Relaxed structures from a DFT study of interstitial H in amorphous InGaZnO4

They can include metastable forms and reference structures, such as a clean host or a free molecule. Learned potentials proposed many of the starting structures, and made any amorphous part.

A periodic cell (Ga24HIn24O96Zn24, charge -1), relaxed in HSE06:
169
Lattice="12.9318 0 0 0 12.9318 0 0 0 12.9318" pbc="T T T"
O 10.545 7.845 0.002
O 11.08 1.666 0.053
Ga 4.251 2.406 0.137
In 7.701 3.481 0.193
O 4.625 8.623 0.165
Zn 2.757 9.101 0.182
O 0.129 6.374 0.304
Zn 11.136 6.079 0.41
In 6.376 7.145 0.373
O 1.71 11.894 0.44
O 7.86 1.373 0.547
O 2.425 1.623 0.583
Ga 3.268 5.527 0.676
O 7.737 5.534 0.741
O 4.858 0.683 0.803
Ga 1.287 3.015 0.824
Ga 0.288 10.875 1.027
O 1.143 9.203 1.082
In 5.649 10.169 1.163
O 4.888 5.912 1.35
In 10.966 3.253 1.517
Ga 0.581 7.558 1.623
Ga 8.685 11.589 1.567
Zn 2.986 12.804 1.565
H 4.33 3.068 1.708
O 2.099 4.429 1.659
Zn 10.445 8.618 1.752
O 6.832 8.619 1.923
O 12.872 2.611 1.953
O 8.922 3.337 2.018
O 6.876 11.757 1.974
O 10.835 5.326 2.238
O 4.128 11.215 2.329
O 9.559 10.191 2.386
O 1.971 6.72 2.484
O 9.636 12.889 2.486
In 8.728 5.458 2.56
O 12.597 11.063 2.735
O 12.189 8.085 2.806
In 8.41 1.507 2.852
In 5.37 0.052 2.973
Zn 5.349 5.41 3.083
O 9.395 7.439 3.091
Zn 3.433 2.769 3.242
O 3.248 0.806 3.267
O 6.442 1.788 3.27
Ga 1.488 5.006 3.357
Zn 10.857 11.63 3.427
In 8.04 8.972 3.56
Ga 0.026 2.368 3.808
O 7.135 5.031 3.846
O 2.388 9.103 3.848
Zn 0.41 9.638 3.807
O 11.157 2.741 3.888
Ga 2.93 7.398 3.92
O 1.636 3.258 4.018
In 11.182 6.556 3.963
Ga 3.649 10.467 3.969
O 4.692 6.996 4.064
O 4.552 3.993 4.227
O 12.859 5.373 4.349
O 5.246 9.729 4.439
O 0.362 0.747 4.572
Ga 2.152 0.35 4.745
In 6.388 3.165 4.84
O 9.5 5.185 4.947
O 2.371 5.864 4.894
O 8.531 2.266 5.016
O 8.216 10.365 5.005
O 2.57 11.523 4.999
O 5.409 12.475 5.013
Ga 10.036 3.357 5.167
O 7.268 7.596 5.266
O 10.689 11.945 5.313
Ga 5.456 8.177 5.394
Ga 7.656 5.769 5.586
Zn 6.481 10.99 5.64
Zn 4.239 5.499 5.713
O 0.242 9.607 5.699
O 3.053 1.405 5.94
Ga 0.872 5.42 5.99
O 11.316 7.169 5.954
Zn 12.192 12.759 6.091
O 6.19 4.821 6.326
Ga 9.408 11.102 6.394
Zn 8.048 1.226 6.649
O 4.368 7.359 6.626
Zn 1.602 10.764 6.558
In 4.796 0.577 6.685
O 6.249 2.117 6.682
Ga 12.664 8.209 6.694
O 0.594 3.786 6.766
O 7.83 12.201 6.831
O 10.501 3.59 6.904
O 6.051 9.451 6.977
O 0.901 12.531 7.033
In 10.382 5.701 7.113
O 3.414 4.53 7.234
O 0.878 6.771 7.203
O 9.602 9.378 7.171
In 2.323 2.734 7.284
O 8.41 6.2 7.314
In 7.866 8.382 7.277
In 5.311 3.732 8.012
O 2.531 9.963 8.01
O 11.704 1.137 8.144
In 4.27 8.863 8.064
O 10.305 11.654 8.07
In 12.105 3.279 8.293
O 4.125 1.964 8.381
O 12.422 8.724 8.434
O 5.171 12.438 8.398
O 8.517 1.152 8.67
O 11.61 5.354 8.686
Zn 2.885 5.804 8.662
Zn 10.762 9.815 8.723
In 0.539 0.196 8.942
Ga 10.214 0.337 8.911
In 7.166 12.313 8.859
O 1.23 2.338 9.044
Zn 12.862 6.722 9.081
O 7.362 7.768 9.181
Zn 7.715 5.852 9.322
O 3.114 7.54 9.3
O 6.691 4.141 9.528
In 1.29 9.495 9.622
O 4.005 4.443 9.726
Ga 4.463 0.757 9.8
O 0.164 11.251 9.802
O 7.749 10.709 9.931
Zn 7.495 2.36 10.022
O 5.142 9.332 9.99
O 11.246 3.047 10.211
O 1.307 5.416 10.155
O 3.183 12.382 10.305
Ga 6.935 9.114 10.368
O 6.314 0.757 10.498
O 9.267 5.851 10.519
In 2.269 3.502 10.612
O 10.217 9.331 10.567
O 10.253 12.763 10.714
O 0.229 7.926 10.802
Zn 4.174 10.833 10.942
Ga 10.031 4.255 10.981
O 0.172 0.696 11.078
In 4.093 7.782 11.096
Zn 9.271 10.929 11.139
O 3.585 1.835 11.195
Ga 5.148 4.553 11.168
O 2.688 9.561 11.229
Zn 11.995 11.94 11.256
O 8.718 2.978 11.365
Zn 9.239 7.637 11.384
O 5.551 6.312 11.456
Ga 12.131 2.246 11.609
Ga 1.055 6.498 11.639
In 2.1 0.338 11.831
Zn 11.743 8.937 11.751
O 0.681 3.272 12.05
O 7.529 8.407 11.954
O 5.85 3.214 12.245
O 3.476 4.182 12.33
O 5.551 11.181 12.262
Zn 9.478 0.836 12.367
O 2.65 6.887 12.479
In 6.515 0.021 12.592
O 10.815 4.383 12.625
O 11.946 10.669 12.672
O 8.61 11.874 12.689

A periodic cell (Ga24HIn24O96Zn24, charge +1), relaxed in r2SCAN:
169
Lattice="12.9318 0 0 0 12.9318 0 0 0 12.9318" pbc="T T T"
O 7.913 1.576 0.039
O 10.521 7.913 0.028
O 11.147 1.659 0.071
O 4.388 8.729 0.25
Zn 2.652 9.666 0.216
O 0.041 6.183 0.335
Zn 11.003 6.118 0.379
In 6.339 7.211 0.382
O 1.771 11.595 0.493
O 2.376 1.343 0.702
O 7.834 5.719 0.701
O 5.201 1.114 0.841
Ga 3.264 5.416 0.783
Ga 1.501 2.926 0.907
O 0.96 9.076 0.882
H 7.689 1.607 0.981
Ga 0.139 10.755 1.013
In 5.535 10.246 1.109
O 4.923 5.864 1.329
In 11.039 3.338 1.381
Ga 0.516 7.467 1.573
Ga 8.63 11.605 1.583
Zn 10.417 8.636 1.791
O 6.8 11.871 1.774
O 8.955 3.275 1.883
O 6.758 8.709 1.875
Zn 2.621 12.722 1.864
O 12.929 2.745 2.01
O 2.344 4.212 1.963
O 10.837 5.327 2.225
O 4.085 11.35 2.319
O 1.9 6.614 2.442
O 9.513 10.219 2.404
O 9.659 12.91 2.419
In 8.729 5.41 2.553
O 12.574 11.021 2.743
O 12.175 8.063 2.817
In 5.363 0.219 2.896
Zn 5.325 5.377 3.083
O 9.356 7.444 3.088
In 8.875 1.637 3.265
O 6.773 1.719 3.289
O 3.115 0.774 3.421
Ga 1.411 4.94 3.419
Zn 10.854 11.622 3.444
In 7.966 8.964 3.539
O 2.38 9.102 3.69
Ga 12.851 2.293 3.818
O 7.119 5.016 3.819
Ga 2.877 7.374 3.834
Zn 0.388 9.562 3.794
O 10.996 2.609 3.913
Ga 3.648 10.48 3.922
Zn 3.197 2.623 3.954
In 11.126 6.579 4.001
O 4.638 6.955 4.058
O 4.547 3.902 4.197
O 1.408 3.272 4.324
O 5.253 9.722 4.336
O 12.771 5.361 4.412
O 0.231 0.673 4.585
In 6.428 3.146 4.797
O 9.488 5.213 4.93
O 2.319 5.868 4.912
O 5.386 12.52 4.93
Ga 1.977 0.233 5.018
O 8.173 10.369 4.993
O 2.585 11.442 5.047
O 8.607 2.392 5.237
O 7.214 7.601 5.229
Ga 10.129 3.481 5.28
O 10.644 12.014 5.31
Ga 5.396 8.201 5.366
Ga 7.652 5.787 5.564
Zn 6.433 11.023 5.574
Zn 4.207 5.55 5.719
O 0.252 9.518 5.696
O 3.043 1.502 5.9
Ga 0.832 5.4 6.022
O 11.242 7.161 6.028
O 6.167 4.846 6.264
Zn 12.098 12.834 6.253
Ga 9.373 11.115 6.363
In 4.802 0.577 6.637
O 4.326 7.373 6.616
Zn 1.587 10.664 6.554
Zn 8.06 1.237 6.71
O 6.252 2.126 6.672
Ga 12.616 8.173 6.736
O 7.776 12.215 6.792
O 0.614 3.835 6.945
O 5.976 9.504 6.914
O 1.024 12.563 6.91
O 10.647 3.708 6.983
O 9.59 9.391 7.146
In 7.815 8.452 7.205
O 3.428 4.585 7.277
In 10.38 5.773 7.298
O 8.388 6.239 7.303
O 0.744 6.686 7.311
In 2.347 2.772 7.364
In 5.323 3.763 7.932
O 2.515 9.966 8.036
O 10.262 11.652 8.044
O 11.815 1.028 8.079
In 4.248 8.829 8.09
O 4.149 1.996 8.353
In 12.189 3.168 8.378
O 5.13 12.418 8.38
O 12.332 8.644 8.479
O 8.571 1.142 8.65
Zn 10.735 9.832 8.714
Zn 2.82 5.788 8.764
In 7.167 12.308 8.821
Ga 10.281 0.327 8.899
In 0.845 0.07 8.958
O 1.308 2.254 9.125
O 11.369 5.272 9.069
O 7.218 7.853 9.097
Zn 12.772 6.631 9.175
Zn 7.74 5.994 9.27
O 6.656 4.308 9.441
O 2.988 7.56 9.357
In 1.23 9.351 9.58
O 0.108 11.158 9.636
Ga 4.448 0.749 9.72
O 3.961 4.46 9.85
Zn 7.528 2.359 9.936
O 5.041 9.367 10.015
O 7.648 10.773 10.037
O 2.948 12.463 10.077
O 1.227 5.3 10.156
O 11.392 2.938 10.263
O 6.321 0.808 10.413
Ga 6.843 9.134 10.354
O 9.188 6.032 10.542
O 10.204 9.353 10.56
In 2.294 3.458 10.717
Ga 10.25 4.462 10.653
Zn 4.018 10.895 10.703
O 10.296 12.73 10.692
O 0.181 7.812 10.849
O 8.805 3.261 10.932
Ga 5.433 4.761 10.903
O 0.265 0.553 11.112
Zn 9.26 10.916 11.142
Zn 12.035 11.84 11.13
O 3.69 1.722 11.205
In 3.9 7.861 11.232
O 2.564 9.65 11.203
O 5.529 6.499 11.425
Zn 9.176 7.746 11.441
Ga 12.264 2.103 11.625
Ga 0.992 6.358 11.687
Zn 11.739 8.913 11.743
In 2.183 0.194 11.926
O 7.462 8.547 11.976
O 6.015 3.514 12.13
O 0.727 3.195 12.172
O 5.137 11.404 12.247
Zn 9.668 0.673 12.391
O 10.501 4.468 12.537
O 2.632 6.612 12.453
In 6.509 12.906 12.469
O 3.328 3.861 12.635
O 11.827 10.693 12.63
Ga 4.553 2.464 12.739
O 8.584 11.918 12.679
In 8.082 3.832 12.77

A periodic cell (Ga24HIn24O96Zn24, charge +1), relaxed in HSE06:
169
Lattice="12.9318 0 0 0 12.9318 0 0 0 12.9318" pbc="T T T"
O 7.903 1.575 0.029
O 11.136 1.673 0.048
O 10.519 7.907 0.027
O 4.402 8.734 0.239
Zn 2.655 9.66 0.203
O 0.051 6.226 0.326
Zn 11.026 6.117 0.387
In 6.334 7.209 0.381
O 1.781 11.611 0.479
O 2.363 1.349 0.692
O 7.817 5.703 0.706
O 5.195 1.106 0.84
Ga 3.276 5.407 0.766
Ga 1.488 2.928 0.909
O 0.987 9.095 0.929
H 7.7 1.607 0.971
Ga 0.161 10.768 1.015
In 5.536 10.24 1.122
O 4.917 5.875 1.338
In 11.027 3.338 1.367
Ga 0.521 7.482 1.585
Ga 8.619 11.609 1.589
Zn 10.41 8.633 1.791
O 6.793 11.866 1.787
Zn 2.658 12.737 1.847
O 8.954 3.268 1.869
O 2.3 4.247 1.936
O 6.755 8.707 1.878
O 12.906 2.73 1.994
O 10.824 5.319 2.228
O 4.092 11.345 2.334
O 9.498 10.218 2.393
O 9.635 12.916 2.426
In 8.726 5.408 2.542
O 1.875 6.631 2.484
O 12.568 11.025 2.735
O 12.16 8.058 2.815
In 5.378 0.21 2.91
Zn 5.323 5.387 3.093
O 9.349 7.434 3.088
In 8.869 1.647 3.258
O 6.775 1.716 3.295
O 3.134 0.779 3.426
Ga 1.403 4.955 3.423
Zn 10.844 11.625 3.432
In 7.97 8.956 3.535
O 2.378 9.102 3.728
Ga 12.844 2.287 3.801
O 7.129 5.013 3.811
Zn 0.378 9.567 3.796
O 10.993 2.604 3.911
Ga 2.867 7.375 3.864
Ga 3.64 10.48 3.934
Zn 3.189 2.627 3.976
In 11.122 6.576 3.997
O 4.625 6.952 4.075
O 4.556 3.895 4.193
O 1.395 3.276 4.294
O 12.765 5.369 4.42
O 5.236 9.72 4.356
O 0.243 0.681 4.584
In 6.431 3.152 4.783
O 9.486 5.207 4.926
O 2.312 5.859 4.927
O 5.4 12.527 4.939
Ga 1.983 0.24 5.013
O 8.168 10.357 4.981
O 2.593 11.456 5.059
O 8.614 2.382 5.228
O 7.211 7.596 5.232
Ga 10.127 3.479 5.27
O 10.638 11.999 5.303
Ga 5.397 8.2 5.374
Ga 7.66 5.786 5.557
Zn 6.431 11.01 5.576
Zn 4.207 5.553 5.732
O 0.242 9.522 5.698
O 3.032 1.5 5.921
Ga 0.823 5.395 6.026
O 11.227 7.17 6.017
Zn 12.094 12.815 6.242
O 6.187 4.832 6.254
Ga 9.368 11.106 6.356
In 4.801 0.586 6.628
O 6.248 2.125 6.646
O 4.332 7.374 6.622
Zn 1.584 10.667 6.557
Zn 8.047 1.224 6.699
Ga 12.601 8.18 6.733
O 7.783 12.202 6.8
O 5.974 9.486 6.922
O 1.005 12.559 6.922
O 10.673 3.722 6.958
O 0.641 3.837 6.965
In 7.804 8.439 7.204
O 9.558 9.395 7.152
O 3.46 4.57 7.293
In 10.387 5.775 7.28
O 8.4 6.235 7.294
O 0.712 6.69 7.296
In 2.367 2.777 7.39
In 5.347 3.751 7.913
O 2.506 9.929 8.028
O 10.286 11.65 8.025
O 11.801 1.043 8.095
In 4.242 8.816 8.094
O 4.17 2.002 8.353
In 12.184 3.18 8.366
O 5.139 12.443 8.362
O 12.336 8.665 8.472
O 8.561 1.122 8.651
Zn 10.717 9.819 8.709
Zn 2.847 5.77 8.795
In 7.155 12.3 8.816
In 0.806 0.093 8.948
Ga 10.272 0.311 8.893
O 11.365 5.286 9.044
O 1.318 2.247 9.127
O 7.23 7.849 9.093
Zn 12.777 6.634 9.168
Zn 7.751 5.988 9.261
O 6.644 4.303 9.432
O 3.025 7.542 9.363
In 1.228 9.373 9.581
Ga 4.45 0.752 9.722
O 0.14 11.182 9.654
Zn 7.536 2.343 9.948
O 3.952 4.441 9.871
O 5.046 9.358 10.008
O 7.64 10.77 10.021
O 2.987 12.458 10.112
O 1.235 5.306 10.171
O 11.407 2.972 10.255
Ga 6.843 9.126 10.346
O 6.315 0.793 10.424
O 9.195 6.027 10.535
O 10.196 9.362 10.563
In 2.291 3.459 10.731
Ga 10.248 4.467 10.659
Zn 4.036 10.881 10.733
O 10.293 12.721 10.686
O 0.19 7.828 10.836
O 8.801 3.269 10.941
Ga 5.43 4.752 10.899
O 0.264 0.571 11.108
Zn 9.239 10.923 11.138
Zn 12.04 11.852 11.135
O 3.683 1.73 11.204
In 3.913 7.856 11.231
O 2.573 9.629 11.195
O 5.521 6.483 11.436
Zn 9.176 7.742 11.441
Ga 12.262 2.12 11.616
Ga 1.006 6.386 11.682
Zn 11.728 8.915 11.742
In 2.172 0.208 11.916
O 7.452 8.526 11.964
O 6.015 3.51 12.128
O 0.731 3.193 12.169
O 5.175 11.38 12.266
Zn 9.661 0.674 12.382
O 10.513 4.474 12.537
O 2.641 6.617 12.456
In 6.502 12.904 12.479
O 3.337 3.852 12.643
O 11.862 10.691 12.626
Ga 4.555 2.456 12.731
O 8.573 11.924 12.688
In 8.069 3.832 12.769

A periodic cell (Ga24HIn24O96Zn24, charge +1), relaxed in r2SCAN:
169
Lattice="12.9318 0 0 0 12.9318 0 0 0 12.9318" pbc="T T T"
O 10.553 7.856 0
O 11.22 1.642 0.175
O 0.086 6.172 0.295
O 4.378 8.751 0.279
Zn 2.688 9.767 0.298
O 8.012 1.48 0.372
Zn 11.053 6.061 0.366
In 6.408 7.181 0.377
O 5.065 1.081 0.729
O 7.85 5.646 0.667
O 1.683 11.648 0.653
Ga 1.594 3.111 0.842
Ga 3.309 5.467 0.836
O 0.985 9.057 0.844
O 2.081 1.345 0.862
Ga 0.082 10.676 0.974
In 5.587 10.241 1.101
O 4.987 5.864 1.346
In 11.059 3.319 1.521
Ga 0.55 7.449 1.541
Ga 8.683 11.538 1.552
Zn 10.42 8.586 1.758
O 6.852 11.867 1.809
O 6.792 8.687 1.867
O 0.133 3.148 2.033
O 8.98 3.369 1.993
H 3.311 1.363 2.085
O 2.543 4.205 2.077
O 10.849 5.367 2.235
Zn 1.633 12.895 2.229
O 4.109 11.267 2.301
O 1.953 6.605 2.394
O 9.551 10.166 2.403
O 9.645 12.862 2.431
In 8.732 5.46 2.538
In 8.406 1.512 2.704
O 12.58 11.039 2.713
In 5.3 0.1 2.83
O 12.205 8.055 2.78
O 3.389 1.061 3.02
Zn 5.341 5.379 3.117
O 9.372 7.444 3.11
O 6.463 1.787 3.233
Ga 1.449 4.921 3.414
Zn 10.852 11.652 3.449
In 7.979 8.952 3.539
Ga 0.061 2.36 3.732
O 2.35 9.087 3.723
O 0.683 0.601 3.85
O 11.187 2.592 3.848
O 7.144 5.042 3.833
Ga 2.895 7.368 3.824
Zn 0.359 9.541 3.764
Ga 3.63 10.466 3.886
In 11.164 6.562 3.98
Zn 3.266 2.676 4.08
O 4.658 6.977 4.063
O 4.592 3.972 4.342
O 1.478 3.288 4.439
O 12.831 5.388 4.399
O 5.207 9.712 4.41
In 6.494 3.147 4.82
O 2.356 5.881 4.905
O 8.115 10.401 4.943
O 5.326 12.502 4.927
O 8.564 2.232 5
O 9.53 5.122 4.957
O 2.543 11.463 4.998
Ga 10.091 3.286 5.136
Ga 1.742 0.138 5.287
O 7.238 7.601 5.25
O 10.661 11.914 5.327
Ga 5.411 8.181 5.397
Ga 7.692 5.778 5.569
Zn 6.374 11.006 5.582
Zn 4.244 5.544 5.735
O 0.193 9.546 5.672
O 2.975 1.415 5.854
Ga 0.87 5.432 6.016
O 11.233 7.161 5.991
O 6.251 4.826 6.317
Ga 9.29 11.089 6.296
Zn 1.627 10.534 6.497
In 4.813 0.574 6.634
Zn 8.108 1.204 6.621
O 6.285 2.099 6.689
O 4.378 7.342 6.671
Ga 12.583 8.181 6.719
Zn 11.833 12.418 6.746
O 7.776 12.197 6.813
O 10.602 3.492 6.88
O 0.858 12.539 6.868
O 0.627 3.882 6.967
O 6.006 9.494 6.956
In 10.413 5.599 7.112
In 7.829 8.411 7.242
O 9.554 9.442 7.154
In 2.358 2.808 7.319
O 3.465 4.59 7.3
O 8.462 6.239 7.289
O 0.788 6.756 7.266
In 5.362 3.745 7.944
O 2.548 9.999 8.026
O 10.406 11.708 8.003
In 4.284 8.839 8.118
O 11.842 1.021 8.251
O 4.134 1.982 8.322
In 12.155 3.181 8.362
O 5.107 12.421 8.394
O 12.358 8.708 8.454
O 8.571 1.128 8.634
Zn 10.717 9.812 8.703
Zn 2.883 5.817 8.784
In 7.139 12.315 8.846
O 11.451 5.237 8.867
Ga 10.258 0.353 8.994
In 0.88 0.138 9.056
O 1.339 2.253 9.084
Zn 12.785 6.615 9.106
O 7.271 7.798 9.134
Zn 7.863 5.947 9.22
O 6.731 4.287 9.442
O 3.011 7.6 9.387
In 1.266 9.382 9.592
O 0.154 11.21 9.636
Ga 4.436 0.759 9.743
Zn 7.537 2.349 9.935
O 4.028 4.46 9.864
O 7.738 10.725 9.94
O 5.084 9.374 10.041
O 1.287 5.314 10.104
O 2.976 12.47 10.187
O 11.415 2.961 10.304
O 6.303 0.831 10.425
Ga 6.891 9.122 10.356
O 9.29 5.94 10.52
O 10.203 9.308 10.527
In 2.307 3.473 10.678
Ga 10.199 4.335 10.791
O 0.214 7.794 10.793
Zn 4.097 10.914 10.787
O 10.301 12.734 10.755
Ga 5.521 4.81 10.876
O 8.801 3.107 11.069
Zn 12.065 11.881 11.149
O 0.317 0.582 11.197
O 3.635 1.767 11.211
Zn 9.28 10.871 11.167
In 3.913 7.905 11.277
O 2.584 9.712 11.252
O 5.547 6.529 11.434
Zn 9.206 7.668 11.419
Ga 1.036 6.351 11.647
Ga 12.288 2.135 11.702
Zn 11.744 8.855 11.683
O 7.527 8.52 11.97
In 2.237 0.193 12.082
O 0.744 3.281 12.126
O 6.025 3.537 12.117
O 5.327 11.389 12.232
Zn 9.647 0.745 12.442
O 2.672 6.584 12.436
In 6.601 0.061 12.566
O 10.539 4.384 12.624
O 11.81 10.635 12.567
Ga 4.591 2.513 12.679
O 3.271 3.842 12.703
O 8.617 11.854 12.672
In 8.035 3.628 12.929

A periodic cell (Ga24HIn24O96Zn24, charge +1), relaxed in HSE06:
169
Lattice="12.9318 0 0 0 12.9318 0 0 0 12.9318" pbc="T T T"
O 11.189 1.649 0.133
In 7.939 3.574 0.058
O 0.117 6.228 0.289
O 4.382 8.759 0.268
Zn 2.684 9.761 0.274
O 7.981 1.449 0.411
Zn 11.102 6.062 0.393
In 6.415 7.162 0.376
O 1.676 11.691 0.643
O 5.07 1.088 0.731
O 7.823 5.597 0.686
O 2.148 1.379 0.813
Ga 1.567 3.113 0.821
Ga 3.323 5.458 0.799
O 1.009 9.098 0.905
Ga 0.096 10.71 0.988
In 5.573 10.224 1.132
O 4.981 5.868 1.347
In 11.04 3.298 1.508
Ga 0.569 7.477 1.555
Ga 8.664 11.537 1.555
Zn 10.411 8.582 1.749
O 6.84 11.842 1.832
O 6.779 8.667 1.871
O 0.095 3.04 1.978
O 8.976 3.347 1.997
O 2.461 4.265 2.016
H 3.423 1.41 2.07
Zn 1.722 0.025 2.201
O 10.845 5.345 2.246
O 4.112 11.265 2.337
O 9.518 10.152 2.387
O 9.623 12.853 2.439
In 8.739 5.443 2.535
O 1.939 6.65 2.45
In 8.412 1.503 2.734
O 12.543 11.024 2.715
O 12.191 8.052 2.77
In 5.319 0.08 2.857
O 3.435 1.092 2.996
Zn 5.343 5.397 3.122
O 9.364 7.427 3.098
O 6.477 1.761 3.256
Ga 1.462 4.962 3.424
Zn 10.833 11.646 3.445
In 7.982 8.935 3.53
Ga 0.062 2.349 3.701
O 0.73 0.609 3.831
O 7.151 5.035 3.825
O 2.346 9.101 3.792
Zn 0.342 9.545 3.769
O 11.194 2.583 3.857
Ga 2.893 7.386 3.865
Ga 3.626 10.473 3.921
In 11.167 6.563 3.964
Zn 3.256 2.674 4.107
O 4.652 6.979 4.082
O 4.596 3.967 4.327
O 1.468 3.302 4.383
O 12.836 5.409 4.401
O 5.191 9.704 4.438
In 6.492 3.15 4.808
O 9.53 5.12 4.946
O 2.363 5.877 4.923
O 8.104 10.373 4.938
O 5.333 12.499 4.945
O 8.565 2.235 5.001
O 2.573 11.487 5.046
Ga 10.093 3.286 5.13
Ga 1.734 0.145 5.299
O 7.239 7.591 5.253
O 10.631 11.906 5.323
Ga 5.419 8.174 5.411
Ga 7.697 5.77 5.559
Zn 6.37 10.987 5.591
Zn 4.25 5.539 5.742
O 0.172 9.577 5.675
O 2.964 1.428 5.866
Ga 0.867 5.436 6.019
O 11.224 7.188 5.959
O 6.269 4.805 6.309
Ga 9.272 11.074 6.286
Zn 1.624 10.535 6.5
In 4.805 0.577 6.631
Zn 8.087 1.196 6.617
O 6.272 2.096 6.664
O 4.395 7.335 6.684
Ga 12.573 8.197 6.705
Zn 11.812 12.405 6.731
O 7.781 12.187 6.822
O 10.599 3.513 6.864
O 0.828 12.562 6.863
O 0.652 3.875 6.956
O 6.01 9.47 6.972
In 10.42 5.622 7.073
O 0.791 6.789 7.226
In 7.824 8.391 7.241
O 9.525 9.447 7.167
In 2.373 2.813 7.343
O 3.498 4.571 7.307
O 8.47 6.23 7.274
In 5.381 3.726 7.93
O 2.545 9.964 8.019
O 10.416 11.709 8.002
In 4.282 8.826 8.125
O 11.811 1.056 8.255
O 4.146 1.977 8.319
In 12.135 3.228 8.339
O 12.372 8.74 8.438
O 5.119 12.438 8.378
O 8.552 1.115 8.647
Zn 10.707 9.801 8.701
O 11.517 5.286 8.759
Zn 2.927 5.806 8.802
In 7.13 12.303 8.846
In 0.8 0.188 9.034
Ga 10.243 0.347 8.988
O 1.337 2.259 9.079
Zn 12.825 6.646 9.08
O 7.308 7.786 9.136
Zn 7.879 5.926 9.204
O 6.727 4.263 9.442
O 3.057 7.584 9.395
In 1.269 9.423 9.594
O 0.182 11.25 9.646
Ga 4.436 0.753 9.745
O 4.029 4.442 9.865
O 7.72 10.721 9.942
Zn 7.535 2.33 9.965
O 5.101 9.358 10.039
O 1.308 5.332 10.113
O 3.028 12.453 10.232
O 11.388 3.007 10.281
O 6.292 0.808 10.442
Ga 6.903 9.102 10.353
O 9.313 5.9 10.498
O 10.198 9.31 10.531
In 2.3 3.484 10.677
O 10.288 12.726 10.745
O 0.232 7.826 10.777
Zn 4.129 10.897 10.821
Ga 10.147 4.296 10.869
Ga 5.513 4.792 10.874
O 0.297 0.613 11.178
O 3.613 1.782 11.185
O 8.768 3.072 11.158
O 2.595 9.697 11.239
Zn 9.261 10.876 11.161
Zn 12.059 11.898 11.154
In 3.935 7.903 11.276
O 5.542 6.503 11.448
Zn 9.222 7.644 11.404
Ga 1.055 6.391 11.635
Ga 12.261 2.167 11.679
Zn 11.739 8.862 11.687
In 2.207 0.21 12.049
O 7.531 8.471 11.957
O 0.737 3.283 12.102
O 5.992 3.516 12.117
O 5.354 11.359 12.271
Zn 9.616 0.744 12.439
O 2.682 6.606 12.437
In 6.58 0.046 12.587
O 10.611 4.387 12.643
O 11.849 10.639 12.563
Ga 4.551 2.488 12.664
O 3.271 3.847 12.685
O 8.605 11.853 12.68
O 10.555 7.84 12.924
